Relaxed surfaces of Zn2GaPN4 (I-4)

Miller indices refer to the conventional cell with roughly a = 4.5 Å, c = 8.6 Å. A slab's termination, or an adsorbate's site, needn't be the most stable one. Unless it was free, the lattice is the bulk crystal's, which may come from another functional.

A (102) slab (7 Ga, 28 N, 7 P and 14 Zn atoms), relaxed in r2SCAN with the first 24 atoms held:
56
Lattice="4.4714 0 0 0 12.3234 0 0 0 23.5354" pbc="T T F"
N 3.556 12.104 10.046
N 3.227 3.048 10.134
Zn 2.236 1.295 10.203
P 2.236 4.375 10.203
N 3.151 5.758 10.221
Ga 2.236 7.456 10.203
Zn 2.236 10.537 10.203
N 3.481 8.916 10.412
N 1.32 4.32 11.585
Zn 0 2.753 11.742
Zn 0 5.834 11.742
N 0.991 7.587 11.672
P 0 8.915 11.742
Ga 0 11.996 11.742
N 0.915 10.297 11.759
N 1.245 1.132 11.951
N 3.556 8.859 13.123
N 3.227 12.127 13.21
P 2.236 1.131 13.28
N 3.151 2.513 13.298
Ga 2.236 4.212 13.28
Zn 2.236 7.292 13.28
Zn 2.236 10.373 13.28
N 3.481 5.671 13.489
N 3.524 2.986 6.908
N 3.203 6.311 7.025
N 3.085 9.014 7.082
Zn 2.491 4.502 7.196
Zn 2.426 1.506 7.266
N 3.508 12.14 7.316
P 2.454 7.601 7.409
Ga 2.393 10.703 7.377
Ga 4.444 2.923 8.543
N 1.248 7.578 8.5
N 0.932 1.202 8.647
Zn 0.026 5.91 8.626
Zn 0.011 9.112 8.642
N 0.972 10.812 8.591
P 4.463 12.186 8.63
N 1.253 4.383 8.86
N 1.308 1.067 14.661
N 1.003 4.347 14.788
N 0.933 7.056 14.844
Ga 0.011 8.686 14.838
Zn 0.017 11.915 14.819
P 4.454 5.651 14.878
Zn 4.45 2.621 14.975
N 1.134 10.243 15.044
P 2.422 10.26 16.011
Ga 2.445 1.058 16.225
N 3.604 5.653 16.236
Zn 2.383 7.084 16.169
N 3.153 8.893 16.241
Zn 2.473 4.062 16.265
N 3.099 11.605 16.406
N 3.416 2.474 16.689

A (110) slab (8 Ga, 32 N, 8 P and 16 Zn atoms), relaxed in r2SCAN:
64
Lattice="6.3235 0 0 0 8.479 0 0 0 26.5869" pbc="T T F"
N 4.908 2.885 7.009
N 1.568 7.129 7
Zn 0.467 0.049 7.236
Ga 5.937 4.255 7.327
N 3.418 1.192 8.443
P 1.609 6.404 8.403
P 4.728 2.113 8.453
N 0.139 5.465 8.547
N 6.145 1.168 8.608
N 2.89 5.391 8.56
Zn 1.705 1.96 8.772
Zn 4.595 6.279 8.779
N 4.722 3.125 9.828
N 1.525 7.342 9.84
Zn 3.163 0.025 10.034
Ga 3.159 4.248 10.066
Zn 6.32 4.244 10.205
Ga 0.017 8.473 10.165
N 1.629 3.122 10.406
N 4.789 7.372 10.419
N 3.406 5.4 11.643
N 0.229 1.18 11.671
N 2.926 1.174 11.746
P 1.582 2.138 11.748
Zn 4.733 2.15 11.653
Zn 1.603 6.387 11.653
N 6.1 5.431 11.79
P 4.737 6.376 11.753
N 1.528 3.096 13.093
N 4.683 7.335 13.096
Ga 3.158 0.022 13.272
Zn 6.32 0.017 13.308
Ga 0.004 4.262 13.315
Zn 3.165 4.256 13.279
N 4.802 3.095 13.491
N 1.634 7.336 13.493
N 3.386 1.191 14.797
P 4.748 2.136 14.834
N 0.235 5.413 14.841
P 1.58 6.377 14.839
N 6.079 1.161 14.944
Zn 1.558 2.148 14.934
N 2.933 5.419 14.916
Zn 4.752 6.389 14.934
N 4.696 3.132 16.168
N 1.532 7.361 16.18
Zn 3.165 0.005 16.382
Ga 3.145 4.234 16.422
Ga 0.003 0.009 16.521
Zn 6.322 4.265 16.553
N 1.637 3.102 16.747
N 4.763 7.365 16.759
Zn 4.891 2.04 17.808
Zn 1.457 6.199 17.815
N 0.271 1.152 18.027
N 3.023 1.225 18.04
N 3.34 5.408 17.978
N 6.067 5.431 18.144
P 4.757 6.352 18.134
P 1.552 2.164 18.184
Ga 3.549 0.015 19.26
Zn 2.694 4.288 19.351
N 1.594 2.89 19.587
N 4.577 7.125 19.578

A (103) slab (5 Ga, 20 N, 5 P and 10 Zn atoms), relaxed in r2SCAN with the first 15 atoms held:
40
Lattice="4.4714 0 0 -2.2357 7.9346 0 0 0 25.6138" pbc="T T F"
N -0.991 7.812 10.77
Zn 0 1.508 10.879
N 1.32 3.075 11.029
Zn 0 4.53 11.477
N 0.991 6.264 11.748
P 0 7.553 12.074
N 3.151 0.971 12.359
Ga 2.236 2.641 12.671
N -0.991 4.032 13.159
Zn 2.236 5.663 13.268
N -0.915 7.23 13.418
Zn 0 0.751 13.866
N 0.991 2.484 14.137
P 0 3.773 14.463
N 0.915 5.126 14.748
N -1.161 5.927 6.969
N 0.884 0.666 7.52
P -1.904 7.099 7.579
Ga 0.156 2.227 8.129
Zn 0.171 5.236 8.138
N 1.267 3.665 8.387
N 1.328 6.892 8.644
Zn 2.286 0.408 9.027
N 3.211 2.121 9.367
P 2.233 3.453 9.664
N -1.306 4.753 9.99
Ga 2.249 6.384 10.286
Ga -0.012 6.778 15.053
N 3.495 0.235 15.576
Zn 2.274 1.876 15.568
N -0.942 3.437 15.807
Zn 2.228 4.899 16.371
N -1.207 6.649 16.617
P 2.226 7.912 16.904
N 0.9 1.387 17.144
Ga 0.217 3.154 17.283
Zn 0.297 6.03 17.983
N 1.233 4.4 18.069
Zn 2.248 0.851 18.295
N 1.439 7.645 18.314

A (102) slab (11 Ga, 44 N, 11 P and 22 Zn atoms), relaxed in r2SCAN with the first 33 atoms held:
88
Lattice="4.4714 0 0 0 12.3234 0 0 0 29.6884" pbc="T T F"
N 0.915 10.297 11.759
N 1.245 1.132 11.951
N 3.556 8.859 13.123
N 3.227 12.127 13.21
P 2.236 1.131 13.28
N 3.151 2.513 13.298
Ga 2.236 4.212 13.28
Zn 2.236 7.292 13.28
Zn 2.236 10.373 13.28
N 3.481 5.671 13.489
N 1.32 1.075 14.661
N 0.991 4.343 14.749
Zn 0 2.589 14.818
P 0 5.67 14.818
N 0.915 7.052 14.836
Ga 0 8.751 14.818
Zn 0 11.832 14.818
N 1.245 10.21 15.027
N 3.556 5.614 16.199
N 3.227 8.882 16.287
Ga 2.236 0.967 16.356
Zn 2.236 4.048 16.356
Zn 2.236 7.129 16.356
P 2.236 10.209 16.356
N 3.151 11.592 16.374
N 3.481 2.426 16.565
N 1.32 10.154 17.738
N 0.991 1.098 17.825
P 0 2.425 17.895
N 0.915 3.808 17.912
Ga 0 5.506 17.895
Zn 0 8.587 17.895
Zn 0 11.668 17.895
N 3.517 2.969 6.898
N 3.205 6.299 7.035
N 3.097 8.994 7.106
Zn 2.504 4.497 7.182
Zn 2.44 1.475 7.251
N 3.523 12.118 7.316
P 2.46 7.587 7.442
Ga 2.407 10.68 7.402
Ga 4.454 2.905 8.518
N 1.262 7.561 8.536
N 0.943 1.194 8.637
Zn 0.04 5.909 8.623
N 0.988 10.804 8.61
P 0.008 12.17 8.629
Zn 0.028 9.099 8.666
N 1.255 4.359 8.853
N 3.576 12.106 10.044
N 3.25 3.05 10.14
Zn 2.238 1.319 10.186
P 2.237 4.348 10.187
N 3.152 5.754 10.2
Ga 2.236 7.424 10.277
Zn 2.254 10.562 10.263
N 3.473 8.905 10.406
N 1.327 4.326 11.583
Zn 0.001 2.758 11.716
Zn 4.462 5.805 11.73
N 0.974 7.581 11.689
P 4.468 8.917 11.745
Ga 0.001 12.012 11.741
N 1.243 6.957 18.092
N 3.56 2.373 19.285
Zn 2.26 3.889 19.342
Zn 2.257 0.758 19.405
N 3.217 5.635 19.371
P 2.23 6.99 19.422
N 3.162 8.342 19.442
Ga 2.239 10.043 19.457
N 3.517 11.496 19.632
N 1.306 6.921 20.803
N 0.951 0.568 20.989
Ga 0.032 2.205 20.978
Zn 0.03 5.423 20.956
N 1.015 10.182 20.955
P 0.002 11.494 21.034
Zn 4.461 8.461 21.147
N 1.155 3.761 21.167
P 2.435 3.778 22.137
Zn 2.402 0.617 22.312
N 3.172 2.417 22.382
Ga 2.452 6.891 22.365
Zn 2.491 9.908 22.434
N 3.613 11.498 22.384
N 3.11 5.123 22.54
N 3.414 8.31 22.843

A (102) slab (7 Ga, 28 N, 7 P and 14 Zn atoms), relaxed in r2SCAN+rVV10 with the first 24 atoms held:
56
Lattice="4.4611 0 0 0 12.2963 0 0 0 23.5115" pbc="T T F"
N 3.545 12.078 10.04
N 3.22 3.04 10.127
Zn 2.231 1.293 10.196
P 2.231 4.367 10.196
N 3.146 5.747 10.213
Ga 2.231 7.441 10.196
Zn 2.231 10.515 10.196
N 3.472 8.899 10.402
N 1.315 4.311 11.575
Zn 0 2.748 11.73
Zn 0 5.823 11.73
N 0.989 7.57 11.662
P 0 8.897 11.73
N 0.916 10.277 11.748
Ga 0 11.971 11.73
N 1.241 1.132 11.937
N 3.545 8.841 13.11
N 3.22 12.1 13.197
P 2.231 1.13 13.265
N 3.146 2.51 13.283
Ga 2.231 4.204 13.265
Zn 2.231 7.278 13.265
Zn 2.231 10.352 13.265
N 3.472 5.662 13.472
N 3.52 2.98 6.901
N 3.2 6.294 7.019
N 3.082 8.995 7.074
Zn 2.48 4.49 7.193
Zn 2.417 1.506 7.262
N 3.502 12.116 7.309
P 2.448 7.583 7.402
Ga 2.386 10.681 7.37
Ga 4.433 2.917 8.539
N 1.244 7.562 8.495
N 0.931 1.201 8.644
Zn 0.024 5.899 8.622
Zn 0.009 9.092 8.637
N 0.971 10.788 8.589
P 4.453 12.16 8.625
N 1.249 4.375 8.853
N 1.304 1.068 14.645
N 1.001 4.337 14.77
N 0.933 7.043 14.824
Ga 0.01 8.669 14.82
Zn 0.015 11.891 14.802
P 4.444 5.641 14.861
Zn 4.437 2.616 14.953
N 1.131 10.224 15.024
P 2.417 10.24 15.995
Ga 2.437 1.061 16.21
Zn 2.462 4.054 16.243
N 3.598 5.642 16.22
Zn 2.375 7.07 16.152
N 3.147 8.874 16.227
N 3.095 11.585 16.39
N 3.414 2.474 16.671

A (110) slab (8 Ga, 32 N, 8 P and 16 Zn atoms), relaxed in r2SCAN+rVV10:
64
Lattice="6.3089 0 0 0 8.4614 0 0 0 26.5578" pbc="T T F"
N 4.895 2.879 7.001
N 1.566 7.114 6.992
Zn 0.464 0.049 7.23
Ga 5.926 4.246 7.32
N 3.407 1.185 8.433
P 4.715 2.108 8.446
P 1.607 6.39 8.397
N 2.887 5.376 8.55
N 0.138 5.455 8.544
N 6.131 1.166 8.604
Zn 1.699 1.959 8.764
Zn 4.585 6.271 8.769
N 4.711 3.117 9.821
N 1.523 7.326 9.833
Zn 3.155 0.027 10.027
Ga 3.152 4.24 10.058
Zn 6.304 4.237 10.196
Ga 0.018 8.456 10.157
N 1.624 3.117 10.397
N 4.777 7.359 10.41
Zn 4.722 2.146 11.641
N 3.396 5.388 11.632
Zn 1.6 6.374 11.642
N 0.227 1.177 11.661
N 2.922 1.171 11.733
P 1.578 2.134 11.737
P 4.726 6.363 11.742
N 6.088 5.42 11.778
N 1.526 3.091 13.082
N 4.673 7.32 13.085
Ga 3.15 0.023 13.257
Zn 6.305 0.017 13.294
Zn 3.158 4.248 13.264
Ga 0.004 4.253 13.301
N 4.791 3.089 13.472
N 1.629 7.321 13.476
N 3.376 1.189 14.78
P 4.737 2.132 14.816
N 0.233 5.402 14.825
P 1.576 6.365 14.821
N 6.067 1.158 14.926
Zn 1.555 2.143 14.916
N 2.928 5.408 14.896
Zn 4.741 6.376 14.917
N 4.686 3.128 16.148
N 1.53 7.348 16.161
Zn 3.159 0.006 16.362
Ga 3.137 4.225 16.4
Ga 0.003 0.009 16.5
Zn 6.308 4.258 16.53
N 1.631 3.095 16.725
N 4.753 7.348 16.737
Zn 4.879 2.04 17.789
Zn 1.456 6.19 17.794
N 0.268 1.145 18.008
N 3.016 1.224 18.014
N 3.332 5.396 17.954
N 6.057 5.416 18.125
P 4.748 6.338 18.112
P 1.547 2.159 18.161
Ga 3.537 0.016 19.238
Zn 2.69 4.279 19.328
N 1.588 2.883 19.566
N 4.569 7.11 19.557

A (103) slab (5 Ga, 20 N, 5 P and 10 Zn atoms), relaxed in r2SCAN+rVV10 with the first 15 atoms held:
40
Lattice="4.4611 0 0 -2.2305 7.9168 0 0 0 25.588" pbc="T T F"
N -0.989 7.797 10.759
Zn 0 1.506 10.87
N 1.315 3.069 11.02
Zn 0 4.522 11.466
N 0.989 6.249 11.738
P 0 7.537 12.062
N 3.146 0.971 12.347
Ga 2.231 2.636 12.658
N -0.989 4.026 13.143
Zn 2.231 5.652 13.254
N -0.916 7.216 13.404
Zn 0 0.751 13.85
N 0.989 2.479 14.122
P 0 3.767 14.446
N 0.916 5.117 14.731
N -1.17 5.897 6.965
N 0.877 0.656 7.512
P -1.912 7.072 7.572
Ga 0.152 2.218 8.117
Zn 0.144 5.217 8.166
N 1.263 3.654 8.378
N 1.314 6.871 8.642
Zn 2.273 0.406 9.019
N 3.203 2.112 9.362
P 2.227 3.442 9.654
N -1.298 4.744 9.977
Ga 2.242 6.372 10.277
Ga -0.012 6.766 15.035
N 3.488 0.237 15.556
Zn 2.268 1.873 15.55
N -0.942 3.432 15.789
Zn 2.221 4.892 16.349
N -1.202 6.635 16.597
P 2.224 7.898 16.884
N 0.902 1.39 17.119
Ga 0.214 3.152 17.265
N 1.235 4.395 18.05
Zn 0.293 6.023 17.959
Zn 2.249 0.863 18.276
N 1.439 7.633 18.296

A (102) slab (11 Ga, 44 N, 11 P and 22 Zn atoms), relaxed in r2SCAN+rVV10 with the first 37 atoms held:
88
Lattice="4.4611 0 0 0 12.2963 0 0 0 29.6511" pbc="T T F"
Zn 0 2.748 11.73
Zn 0 5.823 11.73
P 0 8.897 11.73
N 0.916 10.277 11.748
Ga 0 11.971 11.73
N 1.241 1.132 11.937
N 3.545 8.841 13.11
N 3.22 12.1 13.197
P 2.231 1.13 13.265
N 3.146 2.51 13.283
Ga 2.231 4.204 13.265
Zn 2.231 7.278 13.265
Zn 2.231 10.352 13.265
N 3.472 5.662 13.472
N 1.315 1.074 14.644
N 0.989 4.333 14.732
Zn 0 2.586 14.8
P 0 5.66 14.8
N 0.916 7.04 14.818
Ga 0 8.734 14.8
Zn 0 11.808 14.8
N 1.241 10.191 15.007
N 3.545 5.604 16.179
Ga 2.231 0.967 16.335
Zn 2.231 4.041 16.335
Zn 2.231 7.115 16.335
N 3.22 8.863 16.267
P 2.231 10.189 16.335
N 3.146 11.57 16.353
N 3.472 2.425 16.542
N 1.315 10.134 17.714
N 0.989 1.096 17.802
P 0 2.423 17.87
N 0.916 3.803 17.887
Ga 0 5.497 17.87
Zn 0 8.571 17.87
Zn 0 11.645 17.87
N 3.52 2.964 6.901
N 3.207 6.281 7.032
N 3.096 8.976 7.096
Zn 2.495 4.483 7.187
Zn 2.433 1.478 7.254
N 3.52 12.096 7.309
P 2.459 7.569 7.434
Ga 2.403 10.66 7.393
Ga 4.445 2.9 8.526
N 1.262 7.544 8.529
N 0.946 1.193 8.638
Zn 0.042 5.895 8.623
N 0.99 10.78 8.607
P 0.01 12.145 8.625
Zn 0.03 9.079 8.656
N 1.257 4.351 8.854
N 3.567 12.078 10.038
N 3.248 3.044 10.145
Zn 2.236 1.318 10.184
P 2.235 4.341 10.189
N 3.153 5.744 10.199
Ga 2.235 7.408 10.263
Zn 2.25 10.54 10.251
N 3.468 8.888 10.393
N 1.319 4.323 11.579
N 0.981 7.571 11.678
N 1.24 6.946 18.066
N 3.55 2.371 19.259
Zn 2.253 3.883 19.317
N 3.21 5.624 19.344
Zn 2.252 0.759 19.376
P 2.225 6.978 19.395
N 3.159 8.328 19.415
Ga 2.234 10.024 19.428
N 3.509 11.474 19.603
N 1.302 6.91 20.774
Ga 0.032 2.203 20.947
Zn 0.028 5.415 20.926
N 1.015 10.16 20.924
N 0.952 0.57 20.956
P 0.003 11.471 21.004
N 1.153 3.757 21.134
Zn 4.447 8.445 21.112
P 2.431 3.774 22.108
Zn 2.395 0.617 22.282
Ga 2.444 6.882 22.336
N 3.168 2.413 22.355
Zn 2.48 9.889 22.399
N 3.608 11.475 22.356
N 3.108 5.118 22.511
N 3.412 8.298 22.813
